Relaxed surfaces of Ge4Co3Rh8 (P4/mmm)

Miller indices refer to the conventional cell with roughly a = 4.2 Å, c = 11.8 Å. A slab's termination, or an adsorbate's site, needn't be the most stable one. Unless it was free, the lattice is the bulk crystal's, which may come from another functional.

A (114) slab (12 Co, 16 Ge and 32 Rh atoms, net moment 33.5 μB), relaxed in r2SCAN:
60
Lattice="5.8949 0 0 0 16.6496 0 0 0 20.7734" pbc="T T F"
Co 2.947 16.628 7.137
Ge 0 4.175 7.217
Co 2.947 4.163 7.162
Co 2.947 8.388 7.212
Ge 0 16.604 7.195
Rh 1.475 2.071 7.335
Rh 4.42 2.071 7.335
Ge 0 8.364 7.331
Ge 0 12.476 7.285
Rh 1.476 14.577 7.339
Rh 4.419 14.577 7.339
Rh 1.489 6.255 7.36
Rh 4.406 6.255 7.36
Rh 1.441 10.382 7.428
Rh 4.454 10.382 7.428
Co 0 2.065 9.334
Rh 1.483 4.167 9.344
Rh 4.412 4.167 9.344
Rh 1.461 12.42 9.332
Rh 4.434 12.42 9.332
Ge 2.947 14.428 9.335
Co 0 14.514 9.327
Rh 1.489 16.613 9.344
Rh 4.406 16.613 9.344
Ge 2.947 2.069 9.359
Co 0 6.271 9.362
Ge 2.947 6.328 9.413
Rh 1.476 8.357 9.381
Rh 4.418 8.357 9.381
Ge 2.947 10.4 9.371
Rh 1.458 2.076 11.429
Rh 4.437 2.076 11.429
Co 2.947 4.176 11.446
Ge 0 4.261 11.438
Rh 1.486 6.27 11.442
Rh 4.409 6.27 11.442
Ge 0 8.289 11.402
Rh 1.471 10.332 11.392
Rh 4.424 10.332 11.392
Ge 0 12.361 11.361
Co 2.947 12.418 11.412
Rh 1.465 14.522 11.429
Rh 4.43 14.522 11.429
Ge 0 16.621 11.414
Co 2.947 16.624 11.439
Rh 1.507 8.307 13.346
Rh 4.388 8.307 13.346
Rh 1.472 4.112 13.434
Rh 4.423 4.112 13.434
Ge 2.947 10.325 13.442
Rh 1.458 12.434 13.413
Rh 4.436 12.434 13.413
Rh 1.473 16.618 13.438
Rh 4.422 16.618 13.438
Ge 2.947 6.213 13.488
Co 0 2.061 13.637
Ge 2.947 2.086 13.579
Co 0 10.302 13.561
Co 0 14.527 13.612
Ge 2.947 14.514 13.557

A (114) slab with N added as an adsorbate (12 Co, 16 Ge, 1 N and 32 Rh atoms, net moment 31.9 μB), relaxed in r2SCAN with the first 30 atoms held:
61
Lattice="5.8949 0 0 0 16.6496 0 0 0 20.7734" pbc="T T F"
Co 2.947 4.163 5.912
Ge 0 16.604 5.945
Co 2.947 16.628 5.887
Ge 0 4.175 5.967
Co 2.947 8.388 5.962
Ge 0 12.476 6.035
Rh 1.475 2.071 6.085
Rh 4.42 2.071 6.085
Rh 1.489 6.255 6.11
Rh 4.406 6.255 6.11
Ge 0 8.364 6.081
Rh 1.476 14.577 6.089
Rh 4.419 14.577 6.089
Rh 1.441 10.382 6.178
Rh 4.454 10.382 6.178
Co 0 2.065 8.084
Ge 2.947 2.069 8.109
Rh 1.483 4.167 8.094
Rh 4.412 4.167 8.094
Co 0 6.271 8.112
Rh 1.476 8.357 8.131
Rh 4.418 8.357 8.131
Ge 2.947 10.4 8.121
Rh 1.461 12.42 8.082
Rh 4.434 12.42 8.082
Ge 2.947 14.428 8.085
Co 0 14.514 8.077
Rh 1.489 16.613 8.094
Rh 4.406 16.613 8.094
Ge 2.947 6.328 8.163
Ge 0 8.289 10.102
Ge 0 12.364 10.109
Rh 1.458 2.075 10.177
Rh 4.437 2.075 10.177
Co 2.947 4.173 10.192
Ge 0 4.261 10.183
Rh 1.485 6.284 10.205
Rh 4.41 6.284 10.205
Rh 1.448 10.327 10.156
Rh 4.446 10.327 10.156
Co 2.947 12.421 10.166
Rh 1.464 14.529 10.174
Rh 4.431 14.529 10.174
Ge 0 16.623 10.163
Co 2.947 16.628 10.19
Ge 2.947 10.377 12.131
Rh 1.467 4.092 12.181
Rh 4.428 4.092 12.181
Ge 2.947 6.141 12.244
Rh 1.457 8.254 12.188
Rh 4.438 8.254 12.188
Rh 1.444 12.452 12.164
Rh 4.451 12.452 12.164
Rh 1.473 16.615 12.191
Rh 4.422 16.615 12.191
Ge 2.947 2.073 12.332
Ge 2.947 14.52 12.309
Co 0 2.044 12.395
Co 0 14.535 12.364
Co 0 10.345 12.475
N 0 8.773 13.268

A (114) slab with O added as an adsorbate (12 Co, 16 Ge, 1 O and 32 Rh atoms, net moment 33.8 μB), relaxed in r2SCAN with the first 30 atoms held:
61
Lattice="5.8949 0 0 0 16.6496 0 0 0 20.7734" pbc="T T F"
Co 2.947 4.163 5.912
Ge 0 16.604 5.945
Co 2.947 16.628 5.887
Ge 0 4.175 5.967
Co 2.947 8.388 5.962
Ge 0 12.476 6.035
Rh 1.475 2.071 6.085
Rh 4.42 2.071 6.085
Rh 1.489 6.255 6.11
Rh 4.406 6.255 6.11
Ge 0 8.364 6.081
Rh 1.476 14.577 6.089
Rh 4.419 14.577 6.089
Rh 1.441 10.382 6.178
Rh 4.454 10.382 6.178
Co 0 2.065 8.084
Ge 2.947 2.069 8.109
Rh 1.483 4.167 8.094
Rh 4.412 4.167 8.094
Co 0 6.271 8.112
Rh 1.476 8.357 8.131
Rh 4.418 8.357 8.131
Ge 2.947 10.4 8.121
Rh 1.461 12.42 8.082
Rh 4.434 12.42 8.082
Ge 2.947 14.428 8.085
Co 0 14.514 8.077
Rh 1.489 16.613 8.094
Rh 4.406 16.613 8.094
Ge 2.947 6.328 8.163
Ge 0 8.281 10.134
Ge 0 12.356 10.11
Rh 1.457 2.076 10.177
Rh 4.437 2.076 10.177
Co 2.947 4.175 10.193
Ge 0 4.268 10.181
Rh 1.492 6.286 10.192
Rh 4.402 6.286 10.192
Rh 1.457 10.314 10.171
Rh 4.438 10.314 10.171
Co 2.947 12.416 10.166
Rh 1.462 14.525 10.172
Rh 4.433 14.525 10.172
Ge 0 16.623 10.161
Co 2.947 16.626 10.19
Rh 1.465 4.095 12.178
Rh 4.43 4.095 12.178
Rh 1.532 8.246 12.174
Rh 4.363 8.246 12.174
Ge 2.947 10.353 12.173
Rh 1.455 12.441 12.163
Rh 4.44 12.441 12.163
Rh 1.471 16.61 12.188
Rh 4.423 16.61 12.188
Ge 2.947 2.07 12.327
Ge 2.947 6.15 12.262
Ge 2.947 14.519 12.31
Co 0 2.043 12.394
Co 0 10.351 12.409
Co 0 14.523 12.356
O 0 8.805 13.384
